Relaxed surfaces of PtCu2ZnBe8 (R3m)

Miller indices refer to the conventional cell with roughly a = 4.3 Å, c = 21.0 Å. A slab's termination, or an adsorbate's site, needn't be the most stable one. Unless it was free, the lattice is the bulk crystal's, which may come from another functional.

A (0001) slab (16 Be, 4 Cu, 2 Pt and 2 Zn atoms), relaxed in r2SCAN with the first 9 atoms held:
24
Lattice="4.2913 0 0 -2.1456 3.7163 0 0 0 26.9249" pbc="T T F"
Cu 2.146 1.239 10.732
Be 0 0 11.101
Cu 0 2.478 11.534
Be 1.072 0.619 12.818
Be 3.22 0.619 12.818
Be 2.146 2.479 12.818
Zn 0 2.478 14.107
Be 2.146 1.239 14.618
Pt 0 0 15.034
Zn 0 0 7.2
Be 0 2.478 7.538
Pt 2.146 1.239 8.083
Be 0 1.249 9.371
Be -1.064 3.092 9.371
Be 1.064 3.092 9.371
Be 2.146 0.007 16.393
Be 1.079 1.855 16.393
Be 3.212 1.855 16.393
Cu 0 0 17.684
Be 0 2.478 18.13
Cu 2.146 1.239 18.59
Be 0 1.189 19.76
Be -1.116 3.122 19.76
Be 1.116 3.122 19.76

A (01-12) slab (24 Be, 6 Cu, 3 Pt and 3 Zn atoms), relaxed in r2SCAN with the first 12 atoms held:
36
Lattice="4.2913 0 0 0 7.4229 0 0 0 23.4489" pbc="T T F"
Be 0 1.235 10.624
Be 1.072 3.059 10.613
Be 3.22 3.059 10.613
Be 2.146 4.963 10.629
Be 1.078 6.835 10.639
Be 3.213 6.835 10.639
Cu 2.146 1.229 11.936
Pt 0 4.942 11.936
Be 0 2.44 12.363
Be 2.146 6.218 12.381
Cu 0 0.06 12.836
Zn 2.146 3.655 12.795
Be 1.128 0.65 7.248
Be 3.163 0.65 7.248
Be 2.146 2.432 7.201
Be 1.049 4.354 7.182
Be 3.243 4.354 7.182
Be 0 6.143 7.22
Cu 0 2.467 8.397
Pt 2.146 6.187 8.377
Be 2.146 3.676 8.846
Be 0 0.03 8.868
Zn 0 4.894 9.325
Cu 2.146 1.299 9.385
Be 2.146 0.005 14.142
Be 1.078 1.818 14.12
Be 3.213 1.818 14.12
Be 0 3.711 14.141
Be 1.066 5.586 14.154
Be 3.226 5.586 14.154
Cu 0 0.012 15.366
Pt 2.146 3.686 15.395
Be 2.146 1.225 15.951
Be 0 4.929 15.965
Cu 2.146 6.241 16.082
Zn 0 2.423 16.263

A (10-11) slab (24 Be, 6 Cu, 3 Pt and 3 Zn atoms), relaxed in r2SCAN with the first 14 atoms held:
36
Lattice="4.2913 0 0 -2.1456 7.106 0 0 0 24.5162" pbc="T T F"
Cu 0 3.875 10.087
Be 0 0.022 10.769
Cu 2.146 3.302 11.447
Be 0 1.978 11.675
Be -1.072 5.464 11.694
Be 1.072 5.464 11.694
Pt 2.146 0.648 11.917
Be 0 3.881 12.602
Zn 2.146 7.057 13.298
Be 1.078 2.303 13.514
Be 3.213 2.303 13.514
Be 0 5.787 13.521
Cu 2.146 4.523 13.747
Be 2.146 0.67 14.429
Be -0.001 6.468 7.256
Be 2.145 1.317 7.964
Cu 0 2.616 7.975
Be -1.059 4.791 7.964
Be 1.058 4.792 7.962
Pt 2.144 7.044 8.212
Be 2.145 3.224 8.926
Zn -0.001 6.399 9.661
Be 1.068 1.639 9.842
Be 3.222 1.639 9.843
Be 2.145 5.145 9.816
Cu 0 3.923 15.013
Be 2.147 2.598 15.35
Be -1.082 6.119 15.352
Be 1.082 6.12 15.352
Pt 0 1.312 15.628
Be 2.146 4.562 16.368
Zn 2.145 0.567 16.979
Be 1.017 2.965 17.054
Be 3.275 2.967 17.055
Cu 0 5.132 17.175
Be 2.147 6.552 17.17

A (01-15) slab (32 Be, 8 Cu, 4 Pt and 4 Zn atoms), relaxed in r2SCAN with the first 18 atoms held:
48
Lattice="4.2913 0 0 2.1456 9.3448 0 0 0 25.1618" pbc="T T F"
Be 1.078 4.197 10.603
Be 3.213 4.197 10.603
Be 2.146 8.82 10.554
Pt 4.291 1.955 11.096
Be 4.291 5.892 11.272
Zn 2.146 0.44 11.409
Be 3.22 7.587 11.947
Be 5.363 7.587 11.947
Be 2.146 2.971 11.987
Cu 2.146 5.394 12.486
Be 0 0.001 12.675
Cu 4.291 3.973 12.883
Be 4.291 6.357 13.336
Be 1.067 1.733 13.386
Be 3.224 1.733 13.386
Pt 4.291 8.837 13.879
Be 2.146 3.429 14.055
Zn 2.146 7.321 14.192
Be 4.291 4.695 7.297
Cu 4.291 8.692 7.583
Be 2.145 2.17 7.791
Be 3.197 6.558 7.809
Be 5.386 6.558 7.807
Pt 2.145 4.413 8.279
Be 2.145 8.267 8.474
Zn 4.291 2.833 8.594
Be 1.07 0.715 9.099
Be 3.22 0.714 9.1
Be 4.292 5.429 9.234
Cu 4.291 7.799 9.812
Be 2.146 2.461 9.91
Cu 2.146 6.418 10.109
Be 3.215 5.116 14.702
Be 5.368 5.116 14.703
Be 4.292 0.502 14.811
Cu 4.291 2.942 15.241
Be 4.291 6.829 15.429
Cu 2.146 1.576 15.56
Be 2.146 3.987 16.208
Be 3.215 8.553 16.213
Be 5.367 8.554 16.212
Pt 2.144 6.401 16.597
Be 4.29 0.946 16.901
Zn 4.291 4.838 17.026
Be 1.071 2.627 17.424
Be 3.219 2.627 17.425
Be 4.293 7.192 17.481
Cu 2.145 0.525 17.743
